Relaxed structures: P21/m HfSe3(001) on P42/mnm TiO2(110)

3 cells of HfSe3(001) on 3 of TiO2(110), with [1-10] along [1-10]; the film is strained by −0.5% and −3.7% in the plane and +1.6% along its normal. The learned potential PET-MAD placed the film on the substrate, for up to three pairs of terminations. DFT then relaxed up to 6 Å on each side of the interface, with the rest of the substrate held and the rest of the film rigid, and the same atoms of each slab alone.

The interface (18 Hf, 72 O, 54 Se and 36 Ti atoms), relaxed in r2SCAN+rVV10:
180
Lattice="0 6.4877 0 -8.8722 0 0 0 0 60.48" pbc="T T F"
O -8.862 6.484 6.872
O -5.905 6.484 6.872
O -2.947 6.484 6.872
Ti -7.375 0.003 7.934
Ti -4.418 0.003 7.934
Ti -1.461 0.003 7.934
O -7.389 2.026 8
O -4.431 2.026 8
O -1.474 2.026 8
O -7.388 4.46 8.005
O -4.43 4.46 8.005
O -1.473 4.46 8.005
Ti -8.869 3.245 8.327
Ti -5.911 3.245 8.327
Ti -2.954 3.245 8.327
O -5.915 0.003 9.41
O -2.957 0.003 9.41
O 0 0.003 9.41
O -5.915 3.242 10.124
O -2.957 3.242 10.124
O 0 3.242 10.124
Ti -8.861 6.487 11.262
Ti -5.903 6.487 11.262
Ti -2.946 6.487 11.262
O -7.394 1.298 11.371
O -4.436 1.298 11.371
O -1.479 1.298 11.371
O -7.394 5.187 11.371
O -4.437 5.187 11.371
O -1.48 5.187 11.371
Ti -7.394 3.243 11.483
Ti -4.437 3.243 11.483
Ti -1.479 3.243 11.483
O -5.915 3.244 12.659
O -2.957 3.244 12.659
O 0 3.244 12.659
O -5.915 0 13.363
O -2.957 0 13.363
O 0 0 13.363
Ti -7.394 0 14.633
Ti -4.436 0 14.633
Ti -1.479 0 14.633
O -7.394 1.974 14.633
O -4.436 1.974 14.633
O -1.479 1.974 14.633
Ti -5.915 3.244 14.633
Ti -2.957 3.244 14.633
Ti 0 3.244 14.633
O -7.394 4.514 14.633
O -4.436 4.514 14.633
O -1.479 4.514 14.633
O -5.915 0 15.902
O -2.957 0 15.902
O 0 0 15.902
O -5.915 3.244 16.607
O -2.957 3.244 16.607
O 0 3.244 16.607
Ti -5.915 0 17.876
Ti -2.957 0 17.876
Ti 0 0 17.876
O -7.394 1.27 17.876
O -4.436 1.27 17.876
O -1.479 1.27 17.876
Ti -7.394 3.244 17.876
Ti -4.436 3.244 17.876
Ti -1.479 3.244 17.876
O -7.394 5.218 17.876
O -4.436 5.218 17.876
O -1.479 5.218 17.876
O -5.915 3.244 19.146
O -2.957 3.244 19.146
O 0 3.244 19.146
O -5.915 0 19.85
O -2.957 0 19.85
O 0 0 19.85
Ti -7.395 0.074 21.041
Ti -4.436 0.073 21.034
Ti -1.477 0.073 21.039
O -7.396 1.95 21.114
O -4.436 1.95 21.113
O -1.477 1.949 21.113
O -7.396 4.543 21.123
O -4.435 4.543 21.124
O -1.478 4.542 21.123
Ti -5.915 3.304 21.213
Ti -2.957 3.303 21.216
Ti 0 3.304 21.217
O -5.916 0.007 22.396
O -2.955 0.005 22.395
O -0.001 0.003 22.403
O -5.919 3.239 23.061
O -2.953 3.233 23.067
O -0.002 3.24 23.073
Ti -5.914 0 24.203
Ti -2.96 6.478 24.202
Ti -0.001 6.477 24.216
O -7.397 1.212 24.512
O -4.432 1.212 24.508
O -1.481 1.212 24.523
Ti -7.399 3.237 24.528
Ti -4.434 3.238 24.52
Ti -1.479 3.232 24.541
O -7.388 5.263 24.509
O -4.44 5.262 24.489
O -1.481 5.263 24.508
O -8.871 3.245 25.607
O -5.912 3.222 25.58
O -2.965 3.258 25.595
Se -0.101 6.048 28.175
Se -4.491 6.364 28.155
Se -3.054 1.751 28.313
Se -7.432 2.05 28.281
Se -1.538 4.181 28.32
Se -6.005 3.927 28.401
Hf -5.258 1.867 29.909
Hf -8.216 4.047 29.917
Hf -2.301 6.205 29.883
Se -0.818 1.873 30.908
Se -3.78 4.041 30.912
Se -6.74 6.205 30.908
Se -3.775 0.784 31.887
Se -6.737 2.954 31.905
Se -0.828 5.135 31.89
Hf -8.216 0.795 32.9
Hf -2.301 2.957 32.9
Hf -5.258 5.12 32.9
Se -6.085 0.72 34.517
Se -1.468 0.889 34.544
Se -0.171 2.882 34.517
Se -4.425 3.052 34.544
Se -3.128 5.045 34.517
Se -7.383 5.214 34.544
Se -3.832 0.796 37.809
Se -8.065 0.959 37.84
Se -6.789 2.959 37.809
Se -2.15 3.121 37.84
Se -0.874 5.121 37.809
Se -5.107 5.284 37.84
Hf -5.938 0.888 39.462
Hf -0.023 3.05 39.462
Hf -2.981 5.213 39.462
Se -1.501 0.885 40.473
Se -4.458 3.048 40.473
Se -7.416 5.21 40.473
Se -7.416 1.97 41.451
Se -1.501 4.133 41.451
Se -4.458 6.296 41.451
Hf -2.978 1.967 42.465
Hf -5.936 4.13 42.465
Hf -0.021 6.292 42.465
Se -0.848 1.892 44.081
Se -5.102 2.061 44.108
Se -3.805 4.055 44.081
Se -8.06 4.224 44.108
Se -6.763 6.217 44.081
Se -2.145 6.386 44.108
Se -7.466 1.969 47.374
Se -2.827 2.131 47.405
Se -1.552 4.131 47.374
Se -5.784 4.294 47.405
Se -4.509 6.294 47.374
Se -8.742 6.456 47.405
Hf -0.701 2.06 49.026
Hf -3.658 4.223 49.026
Hf -6.615 6.385 49.026
Se -5.142 2.059 50.039
Se -8.099 4.222 50.039
Se -2.184 6.385 50.039
Se -8.095 0.981 51.012
Se -2.181 3.144 51.012
Se -5.138 5.306 51.012
Hf -3.665 0.979 52.037
Hf -6.623 3.141 52.037
Hf -0.708 5.304 52.037
Se -1.49 0.874 53.631
Se -4.447 3.036 53.631
Se -7.404 5.199 53.631
Se -5.82 1.104 53.683
Se -8.778 3.267 53.683
Se -2.863 5.429 53.683

The strained slab of P21/m HfSe3(001) alone (18 Hf and 54 Se atoms), relaxed in r2SCAN+rVV10:
72
Lattice="0 6.4877 0 -8.8722 0 0 0 0 40.32" pbc="T T F"
Se -7.451 2.034 7.449
Se -1.536 4.197 7.449
Se -4.494 6.359 7.449
Se -3.057 1.735 7.484
Se -6.015 3.898 7.484
Se -0.1 6.061 7.485
Hf -5.261 1.874 9.101
Hf -8.218 4.037 9.101
Hf -2.304 6.199 9.101
Se -0.824 1.874 10.107
Se -3.782 4.037 10.107
Se -6.739 6.199 10.107
Se -3.782 0.793 11.089
Se -6.739 2.956 11.089
Se -0.825 5.118 11.089
Hf -8.218 0.792 12.098
Hf -2.303 2.955 12.098
Hf -5.26 5.117 12.098
Se -6.087 0.717 13.714
Se -1.47 0.886 13.741
Se -0.173 2.88 13.714
Se -4.427 3.049 13.741
Se -3.13 5.042 13.714
Se -7.385 5.212 13.741
Se -3.834 0.794 17.007
Se -8.067 0.956 17.038
Se -6.791 2.956 17.007
Se -2.152 3.119 17.038
Se -0.876 5.119 17.007
Se -5.109 5.281 17.038
Hf -5.94 0.885 18.659
Hf -0.025 3.048 18.659
Hf -2.983 5.21 18.659
Se -1.503 0.883 19.67
Se -4.46 3.045 19.67
Se -7.418 5.208 19.67
Se -7.418 1.968 20.648
Se -1.503 4.13 20.648
Se -4.46 6.293 20.648
Hf -2.98 1.964 21.663
Hf -5.937 4.127 21.663
Hf -0.023 6.29 21.663
Se -0.85 1.889 23.279
Se -5.104 2.059 23.306
Se -3.807 4.052 23.279
Se -8.062 4.221 23.306
Se -6.764 6.215 23.279
Se -2.147 6.384 23.306
Se -7.468 1.966 26.572
Se -2.829 2.128 26.602
Se -1.553 4.129 26.572
Se -5.786 4.291 26.602
Se -4.511 6.291 26.572
Se -8.744 6.454 26.602
Hf -0.702 2.058 28.224
Hf -3.66 4.22 28.224
Hf -6.617 6.383 28.224
Se -5.144 2.057 29.237
Se -8.101 4.219 29.237
Se -2.186 6.382 29.237
Se -8.097 0.979 30.21
Se -2.183 3.141 30.21
Se -5.14 5.304 30.21
Hf -3.667 0.976 31.234
Hf -6.625 3.139 31.234
Hf -0.71 5.301 31.234
Se -1.491 0.871 32.828
Se -4.449 3.034 32.828
Se -7.406 5.196 32.828
Se -5.822 1.101 32.881
Se -8.78 3.264 32.881
Se -2.865 5.427 32.881
